Relaxed surfaces of As2Te (P-3m1)

Miller indices refer to the conventional cell with roughly a = 4.0 Å, c = 16.0 Å. A slab's termination, or an adsorbate's site, needn't be the most stable one. Unless it was free, the lattice is the bulk crystal's, which may come from another functional.

A (0001) slab (6 As and 3 Te atoms), relaxed in r2SCAN+rVV10 with the first 3 atoms held:
9
Lattice="3.9247 0 0 -1.9623 3.3989 0 0 0 28.4969" pbc="T T F"
As 0 0 11.709
Te 0 2.266 14.302
As 1.962 1.133 15.934
As 0 0 7.107
As 0 2.266 8.351
As 1.962 1.133 10.476
Te 0 0 17.838
As 0 2.266 19.734
Te 1.962 1.133 21.359
